Relaxed structures from a DFT study of an O vacancy near the interface of amorphous Al2O3 on β-Ga2O3(-201)

They can include metastable forms and reference structures, such as a clean host or a free molecule. Learned potentials proposed many of the starting structures, and made any amorphous part.

A periodic cell (Al96Ga120O323, charge +2), relaxed in HSE06:
539
Lattice="10.9108 10.5813 0 -10.2616 10.5813 0 0 0 25.3893" pbc="T T T"
Al 0.408 9.877 0.026
Al 0.811 20.586 0.033
Ga -4.659 8.638 0.121
Ga 3.692 6.718 0.233
Ga 5.974 8.769 0.17
Ga -0.692 2.339 0.324
Ga -2.546 10.72 0.329
Ga 3.923 17.224 0.251
Ga 1.731 4.292 0.405
Ga 8.19 10.794 0.44
Ga 1.904 14.789 0.424
Ga -0.378 12.62 0.476
O 0.348 15.786 0.711
O 3.419 4.904 0.791
O -5.201 6.911 0.757
O 5.452 7.011 0.787
O 3.572 15.433 0.845
O 1.024 2.719 1.025
O 0.435 5.553 1.039
O -3.015 9.057 0.992
O 7.621 9.154 1.052
O -5.783 9.982 1.083
O 4.751 9.995 1.125
O 1.288 13.188 1.077
O -2.19 6.149 1.161
O -0.741 10.947 1.181
O 9.952 11.116 1.168
O -6.312 12.564 1.201
O -1.579 13.888 1.235
O 6.506 14.63 1.168
O -4.039 14.661 1.232
O -1.992 16.766 1.178
O 2.599 7.718 1.289
O -0.113 8.468 1.299
O 1.807 10.419 1.327
O -8.713 10.477 1.319
O -3.622 11.986 1.309
O 6.982 12.061 1.258
O 4.192 12.519 1.25
O 2.91 18.321 1.312
O 0.234 19.125 1.325
O -1.781 3.425 1.41
Ga -4.173 5.883 2.018
Ga -3.824 16.528 2.043
Ga -7.326 9.339 2.135
Ga -5.902 14.39 2.082
Ga 4.613 14.351 2.089
Ga 1.032 7.179 2.243
Ga -1.922 8.027 2.163
Ga 3.197 9.29 2.182
Ga -8.178 12.237 2.212
Ga -1.577 18.663 2.195
Ga 2.39 12.172 2.263
Ga -0.878 15.55 2.343
Ga -5.167 11.392 2.435
Ga 5.383 11.399 2.427
Ga 1.378 17.972 2.393
Ga -1.239 4.971 2.497
Ga 7.581 13.504 2.487
Ga 0.249 10.082 2.645
Ga -3.038 13.479 2.556
Ga 0.574 20.781 2.639
O 2.767 3.253 3.123
O 4.941 5.352 3.139
O -3.505 7.365 3.117
O 5.208 15.906 3.101
O 7.128 7.406 3.177
O 3.045 13.804 3.162
O -0.34 17.315 3.2
O -0.702 6.719 3.26
O -6.929 11.012 3.275
O 3.623 10.982 3.309
O 5.812 13.121 3.338
O -2.526 15.199 3.346
O -2.944 4.65 3.37
O 2.08 6.044 3.425
O -6.311 8.207 3.402
O 4.288 8.207 3.42
O 1.478 8.827 3.421
O -1.347 9.432 3.443
O 9.261 9.5 3.448
O -4.77 13.123 3.367
O 2.365 16.638 3.388
O 0.635 1.15 3.47
O -4.132 10.253 3.527
O 6.451 10.282 3.513
O 0.91 11.664 3.468
O 0.24 14.51 3.456
O 1.803 19.514 3.454
O -0.064 3.955 3.554
O -1.923 12.343 3.578
O 8.652 12.369 3.595
Ga 3.779 6.523 3.977
Ga -4.61 8.537 4.02
Ga 5.98 8.568 4.033
Ga 1.941 14.965 4.048
Ga 4.083 17.099 3.952
Ga 1.659 4.376 4.066
Ga -0.585 2.306 4.161
Ga -2.464 10.679 4.155
Ga 8.109 10.715 4.169
Ga -0.259 12.872 4.155
Ga -0.829 6.881 5.137
Ga -7.06 11.118 5.149
Ga -0.503 17.468 5.11
Ga -3.028 4.765 5.226
Ga 3.52 11.099 5.176
Ga -4.876 13.234 5.232
Ga 5.702 13.227 5.204
Ga -2.675 15.353 5.197
Ga 1.384 8.949 5.267
Ga 1.71 19.563 5.306
O -1.319 5.204 5.72
O 0.854 7.272 5.74
O -7.499 9.445 5.738
O 3.073 9.425 5.75
O -5.36 11.54 5.716
O 5.222 11.537 5.717
O -3.167 13.665 5.733
O 7.4 13.657 5.749
O -0.967 15.79 5.694
O 1.185 17.863 5.698
O 3.985 17.187 5.848
O 1.502 4.487 5.931
O 3.676 6.609 5.875
O -4.722 8.701 5.898
O 5.869 8.71 5.908
O 4.551 14.42 5.948
O 1.812 15.071 5.908
O -3.832 16.533 5.95
O -1.639 18.637 5.942
O -0.712 2.4 6.004
O -4.178 5.96 5.952
O -1.974 8.052 5.954
O 0.211 10.165 5.99
O -2.566 10.843 5.994
O 8.012 10.843 6.005
O -8.191 12.299 5.97
O 2.385 12.293 5.97
O -0.381 12.985 5.992
O -6.03 14.427 5.959
O 0.529 20.767 6.002
Ga -6.479 8.361 6.943
Ga 5.174 15.964 6.943
Ga 2.224 16.82 6.944
Ga 0.507 1.151 7
Ga 2.682 3.258 6.982
Ga -0.299 4.148 6.994
Ga 4.863 5.387 6.951
Ga 1.901 6.231 6.967
Ga -3.531 7.489 6.961
Ga 7.064 7.487 6.955
Ga 4.1 8.351 6.957
Ga -1.352 9.588 6.989
Ga 9.23 9.594 6.996
Ga -4.325 10.486 6.979
Ga 6.255 10.484 6.987
Ga 0.829 11.717 6.992
Ga -2.152 12.615 7.019
Ga 8.428 12.612 7.029
Ga 3.002 13.835 6.968
Ga 0.03 14.733 6.991
O 2.839 18.379 7.919
O 0.919 2.905 7.999
O -1.862 3.582 8.007
O 3.104 5.026 7.995
O 0.343 5.665 7.998
O -5.316 7.124 7.972
O 5.282 7.122 7.979
O 2.521 7.786 7.953
O -3.126 9.234 7.99
O 7.464 9.226 7.991
O -5.867 9.898 7.974
O 4.711 9.896 7.977
O -0.943 11.37 8.005
O 9.639 11.366 8.012
O -3.719 12.04 7.992
O 6.864 12.031 8.003
O 1.244 13.492 7.992
O -1.533 14.169 7.998
O 3.423 15.61 7.976
O 0.673 16.257 7.981
O -2.502 6.424 8.216
O -0.315 8.523 8.223
O -8.713 10.647 8.217
O 1.868 10.645 8.22
O -6.534 12.774 8.213
O 4.046 12.772 8.206
O -4.363 14.901 8.217
O 6.216 14.901 8.21
O -2.169 17.004 8.212
O 0.015 19.103 8.214
Ga -3.014 4.764 8.805
Ga -0.81 6.85 8.795
Ga 1.381 8.962 8.779
Ga -7.017 11.09 8.763
Ga 3.563 11.09 8.766
Ga -4.857 13.231 8.799
Ga 5.723 13.23 8.79
Ga -2.683 15.348 8.809
Ga -0.48 17.432 8.793
Ga 1.708 19.547 8.773
Ga -5.402 7.236 9.842
Ga 0.798 3.028 9.862
Ga 2.986 5.136 9.866
Ga 5.179 7.234 9.851
Ga 7.356 9.342 9.858
Ga -3.228 9.35 9.857
Ga -1.057 11.482 9.867
Ga 9.528 11.475 9.87
Ga 1.125 13.613 9.857
Ga 3.315 15.717 9.852
O 0.316 1.341 10.406
O 2.498 3.453 10.41
O 4.678 5.568 10.436
O -3.715 7.672 10.419
O 6.869 7.665 10.423
O -1.539 9.799 10.415
O 9.047 9.789 10.41
O 0.64 11.929 10.407
O 2.826 14.037 10.4
O 5.006 16.151 10.424
O -0.36 4.218 10.641
O -6.569 8.421 10.612
O 4.013 8.413 10.631
O 1.263 9.077 10.638
O 6.196 10.547 10.617
O -4.384 10.555 10.626
O -7.127 11.204 10.625
O 3.455 11.203 10.626
O -2.212 12.678 10.647
O 8.37 12.672 10.639
O -0.035 14.802 10.639
O 1.59 19.653 10.629
O -3.102 4.878 10.671
O 1.836 6.318 10.678
O -0.909 6.973 10.662
O -4.959 13.339 10.662
O 5.628 13.338 10.654
O -2.781 15.459 10.678
O 2.162 16.901 10.658
O -0.589 17.549 10.66
Ga -5.939 9.966 11.615
Ga 4.646 9.965 11.621
Ga -8.903 10.843 11.626
Ga 1.684 10.848 11.629
Ga 6.811 12.089 11.641
Ga 2.791 18.433 11.647
Ga -1.915 3.638 11.653
Ga 0.264 5.746 11.687
Ga -2.683 6.614 11.708
Ga 2.461 7.853 11.669
Ga -0.493 8.725 11.667
Ga -3.774 12.097 11.65
Ga -6.724 12.976 11.67
Ga 3.865 12.979 11.664
Ga -1.586 14.226 11.661
Ga -4.563 15.097 11.717
Ga 6.031 15.094 11.705
Ga 0.592 16.33 11.682
Ga -2.369 17.191 11.719
Ga -0.175 19.297 11.661
O 0.119 10.284 12.626
O -8.273 12.37 12.638
O 2.314 12.38 12.634
O 0.444 20.852 12.617
O -4.254 6.053 12.689
O -2.058 8.166 12.652
O -7.705 9.59 12.655
O 2.88 9.598 12.667
O -5.525 11.744 12.727
O 5.065 11.741 12.713
O -3.333 13.866 12.746
O 7.264 13.868 12.735
O -6.135 14.524 12.673
O 4.458 14.528 12.658
O -3.941 16.635 12.707
O -1.735 18.74 12.657
O -0.877 2.564 12.834
O -1.457 5.401 12.782
O 0.691 7.526 12.786
O -4.91 8.902 12.837
O 5.677 8.897 12.841
O 7.844 11.011 12.839
O -1.148 15.967 12.79
O 1.004 18.091 12.77
O 1.294 4.661 12.868
O -2.74 11.028 12.856
O -0.547 13.16 12.856
O 1.629 15.248 12.857
O 3.794 17.412 12.942
O 3.458 6.823 12.972
Ga 9.542 11.465 13.34
Ga 0.818 2.979 13.382
Ga -5.416 7.25 13.446
Ga -3.221 9.342 13.389
Ga 7.364 9.335 13.403
Ga -1.038 11.478 13.355
Ga 1.155 13.571 13.39
Ga 2.961 5.127 13.47
Ga 5.158 7.257 13.468
Ga 3.298 15.719 13.452
Al -7.791 9.691 14.418
Al 2.803 9.723 14.432
Al -5.596 11.776 14.528
Al 5.01 11.776 14.514
Al -3.388 13.939 14.534
Al 7.226 13.945 14.528
Al -1.42 5.469 14.605
Al 0.58 7.628 14.596
Al -1.125 16.028 14.614
Al 0.871 18.188 14.575
O 4.457 10.143 14.948
O -6.145 10.137 14.953
O -3.966 12.324 15.033
O 6.637 12.327 15.003
O -2.028 3.849 15.101
O 0.211 5.966 15.132
O -8.972 10.76 15.147
O -1.74 14.407 15.137
O 0.511 16.523 15.116
O 2.479 18.774 15.124
O 0.729 2.838 15.204
O 2.182 8.226 15.16
O -3.321 9.473 15.234
O 7.268 9.469 15.247
O 1.628 10.806 15.156
O 9.408 11.542 15.179
O -1.177 11.568 15.201
O 1.076 13.469 15.222
O -4.599 15.091 15.224
O 6.012 15.091 15.212
O 2.862 4.989 15.283
O -2.545 6.651 15.323
O -5.221 7.341 15.29
O 5.344 7.357 15.317
O 3.215 15.608 15.261
O -2.243 17.222 15.325
O -0.58 8.741 15.39
O -6.736 12.864 15.397
O 3.867 12.871 15.354
O -0.277 19.305 15.382
Al -4.127 6.045 15.916
Al -3.825 16.633 15.915
Al -8.421 12.23 15.988
Al 2.205 12.276 16.002
Al -4.994 8.999 16.133
Al -2.949 11.189 16.088
Al 7.644 11.223 16.096
Al -6.195 14.463 16.124
Al 4.399 14.462 16.092
Al -0.921 2.691 16.205
Al 5.573 9.043 16.163
Al -0.078 10.331 16.179
Al 10.485 10.318 16.16
Al -0.588 13.263 16.217
Al -2.1 8.272 16.418
Al 8.459 8.287 16.414
Al 1.693 15.71 16.436
Al 1.397 5.18 16.478
Al 2.654 18.841 16.911
Al 2.366 8.315 16.957
O 0.11 1.322 17.117
O -4.623 10.657 17.073
O 5.989 10.698 17.061
O 0.439 11.927 17.13
O 8.319 12.778 17.114
O -0.025 4.137 17.18
O -6.642 8.955 17.209
O -1.843 10.151 17.202
O 8.743 10.175 17.213
O -2.3 12.705 17.206
O 0.214 14.727 17.176
O -3.815 8.053 17.318
O 6.758 8.079 17.341
O 3.973 9.04 17.274
O 1.838 17.335 17.345
O -3.645 5.232 17.402
O 1.524 6.803 17.36
O 2.975 14.728 17.422
O -3.338 15.827 17.406
O 2.756 4.296 17.53
O 1.057 9.434 17.472
O -7.676 11.554 17.531
O 2.941 11.601 17.544
O 1.352 19.969 17.464
O -1.258 7.183 17.7
O -5.122 14.07 17.662
O 5.421 14.088 17.658
O -0.951 17.78 17.697
Al -6.221 10.604 17.818
Al 4.437 10.722 17.91
Al -3.281 13.989 18.081
Al 7.307 13.985 18.083
Al -9.205 10.951 18.284
Al 1.42 10.992 18.286
Al -2.362 5.939 18.36
Al -2.059 16.548 18.357
Al 0.332 7.427 18.673
Al -2.445 11.2 18.738
Al 4.13 14.662 18.715
Al 0.653 18.046 18.655
Al 3.955 4.16 18.766
Al 8.143 11.188 18.771
Al -0.33 4.105 18.902
Al -0.04 14.71 18.903
O -2.082 4.248 18.956
O -1.803 14.847 18.986
Al -3.93 8.287 19.085
Al 6.649 8.327 19.103
O 6.947 12.529 19.186
O -3.709 12.575 19.279
O 0.117 5.756 19.539
O 0.456 16.353 19.521
O -6.005 10.854 19.596
O -3.076 6.826 19.71
O 2.185 7.835 19.704
O -5.645 8.269 19.683
O -3.041 9.691 19.651
O 7.569 9.693 19.682
O 4.703 11.024 19.662
O 4.486 16.099 19.665
O -2.769 17.431 19.715
O 2.443 18.494 19.658
O 0.541 2.888 19.841
O 4.466 5.495 19.828
O 4.961 8.326 19.771
O -1.115 11.31 19.841
O -0.249 8.599 19.919
O 9.494 11.319 19.862
O 0.78 13.482 19.855
O 0.044 19.185 19.923
O -9.082 10.753 19.959
O 1.502 10.754 19.96
O -6.608 13.524 20.047
O 3.799 13.51 20.013
Al -5.211 12.321 20.141
Al 3.931 17.703 20.073
Al 3.703 7.125 20.21
Al 5.539 12.662 20.294
Al 2.007 3.086 20.805
Al 1.261 9.095 20.845
Al -6.245 9.571 20.783
Al -1.526 9.659 20.828
Al 4.41 9.73 20.8
Al 9.071 9.696 20.843
Al 2.249 13.676 20.823
Al -0.025 1.306 20.891
Al 0.254 11.886 20.875
Al 1.547 19.686 20.875
O 6.127 14.318 20.995
Al 0.328 5.845 21.278
Al 5.346 15.888 21.346
Al 0.677 16.457 21.26
Al -2.6 6.528 21.388
Al -2.204 17.248 21.368
Al 5.258 5.385 21.529
O 1.711 4.7 21.6
O 1.99 15.284 21.651
O -1.023 15.923 21.746
O -1.339 5.271 21.837
O -6.503 6.881 21.779
O -7.698 9.442 21.814
O 2.921 9.437 21.79
O 1.643 1.857 21.948
O 4.155 6.828 21.923
O -1.961 8.08 21.908
O -0.023 10.314 21.904
O 10.603 10.294 21.911
O -4.976 12.058 21.899
O -3.564 14.47 21.878
O -1.591 18.759 21.925
O 0.896 7.334 22.004
O -5.054 9.321 22.044
O 5.699 12.095 21.995
O 1.826 12.442 21.956
O 1.203 17.939 22.031
O -4.183 6.26 22.064
O 5.546 9.389 22.097
O -1.048 2.259 22.229
O 6.52 6.442 22.151
O -0.888 12.911 22.204
O -2.472 10.637 22.252
O 8.148 10.634 22.338
Al -1.816 14.412 22.424
O 4.278 4.279 22.566
Al -4.114 10.642 22.694
Al -5.117 7.654 22.817
Al 6.487 10.717 22.768
Al -4.784 13.585 22.782
Al 5.922 13.752 22.777
O 4.586 15.018 22.785
Al -1.693 3.765 22.898
Al 5.512 7.776 22.895
Al 2.678 4.817 23.095
Al -1.046 11.305 23.192
Al 9.612 11.284 23.212
Al 2.945 15.389 23.169
O -3.39 3.724 23.499
Al -7.468 9.473 23.599
Al 3.084 9.458 23.581
Al 1.789 1.768 23.68
Al 0.978 7.373 23.729
Al -1.971 8.291 23.662
Al 8.624 8.399 23.669
Al 2.007 12.323 23.675
Al 1.252 17.985 23.772
O -3.69 7.994 23.973
O 6.933 8.077 24.04
O 2.136 3.467 24.108
O -7.097 11.207 24.106
O 3.343 11.169 24.112
O 2.239 14.045 24.109
O 2.235 6.159 24.175
O -0.727 7.048 24.229
O -6.304 8.216 24.187
O 4.266 8.237 24.216
O -2.011 14.937 24.201
O 2.504 16.765 24.223
O -0.491 17.622 24.199
O 0.283 1.073 24.344
O 1.505 8.959 24.258
O 1.855 19.568 24.285
O -0.821 4.161 24.414
O -1.218 9.745 24.364
O 9.447 9.787 24.413
O 0.524 11.611 24.359
O 5.583 13.053 24.425
O -4.595 13.16 24.43
O -4.328 10.579 24.457
O 6.17 10.559 24.515
O -1.972 12.271 24.648
O 8.607 12.297 24.681
Al 4.795 11.606 25.147
Al -1.117 16.228 25.112
Al -5.611 11.66 25.174
Al 7.143 13.493 25.16
Al -0.99 5.674 25.308
Al -3.05 13.699 25.311
